Relaxed point defects in Zn5Te4Se (P3m1)

Each is one defect in a periodic cell, named by the atoms that it adds and removes. Nearby atoms may have rearranged, and its site needn't be the most stable one. Unless it was free, the lattice is the bulk crystal's, which may come from another functional.

One interstitial Al atom (AlSe8Te32Zn40), relaxed in r2SCAN+rVV10 with the lattice free:
81
Lattice="4.2265 7.3691 -0.0135 4.2942 -7.4081 -0.0593 0.2978 -0.1091 -34.7705" pbc="T T T"
Te 2.488 -3.826 -32.191
Te 4.624 -0.155 -32.191
Te 2.466 3.552 -32.155
Te 0.361 -0.129 -32.148
Zn 4.617 -5.071 -31.3
Zn 6.758 -1.396 -31.284
Zn 4.603 2.3 -31.263
Zn 2.501 -1.373 -31.249
Se 4.608 -5.072 -28.852
Se 2.522 -1.382 -28.796
Se 6.783 -1.413 -28.833
Se 4.611 2.28 -28.811
Zn 0.404 -0.121 -28.159
Zn 2.472 3.508 -28.182
Zn 2.487 -3.837 -28.125
Zn 4.665 -0.178 -28.136
Te 0.476 -0.077 -25.505
Te 2.467 3.471 -25.532
Te 2.449 -3.815 -25.436
Te 4.746 -0.197 -25.443
Zn 6.918 -1.467 -24.747
Zn 4.596 -5.041 -24.605
Zn 2.576 -1.344 -24.553
Zn 4.566 2.254 -24.541
Se 3.537 5.4 -22.492
Se 4.521 -5.003 -22.128
Se 2.681 -1.363 -22.035
Se 4.458 2.241 -22.033
Zn 0.716 0.025 -21.508
Zn 2.391 -3.846 -21.377
Zn 2.364 3.498 -21.412
Al 4.454 0.011 -21.091
Zn 6.67 -0.721 -20.956
Te 6.308 -3.615 -18.814
Te 8.381 -0.024 -18.834
Te 6.283 3.654 -18.737
Te 3.982 0.094 -18.487
Zn 4.214 -4.913 -17.853
Zn 6.2 -1.174 -17.779
Zn 1.903 -1.309 -17.723
Zn 4.106 2.601 -17.714
Te 4.197 -4.935 -15.205
Te 6.275 -1.235 -15.152
Te 2 -1.237 -15.105
Te 4.146 2.497 -15.1
Zn 8.414 -0.011 -14.251
Zn 6.304 -3.699 -14.239
Zn 4.149 0.011 -14.242
Zn 6.317 3.669 -14.22
Te 6.339 -3.701 -11.615
Te 4.188 0.005 -11.606
Te 8.453 -0.016 -11.626
Te 6.322 3.68 -11.594
Zn 4.223 -4.932 -10.676
Zn 2.07 -1.226 -10.666
Zn 6.322 -1.238 -10.702
Zn 4.186 2.461 -10.674
Te 4.231 -4.938 -8.053
Te 6.34 -1.251 -8.073
Te 2.082 -1.233 -8.037
Te 4.196 2.452 -8.044
Zn 6.373 -3.715 -7.163
Zn 8.483 -0.036 -7.169
Zn 4.221 -0.012 -7.134
Zn 6.335 3.673 -7.139
Te 6.404 -3.722 -4.535
Te 4.258 -0.019 -4.506
Te 8.517 -0.038 -4.541
Te 6.37 3.666 -4.511
Zn 4.279 -4.948 -3.604
Zn 6.393 -1.264 -3.611
Zn 2.132 -1.243 -3.577
Zn 4.244 2.44 -3.583
Te 4.288 -4.958 -0.975
Te 6.406 -1.275 -0.982
Te 4.252 2.429 -0.955
Te 2.143 -1.251 -0.949
Zn 2.165 -3.716 -0.048
Zn 0.024 -0.014 -0.007
Zn 4.286 -0.036 -0.049
Zn 2.135 3.669 -0.013
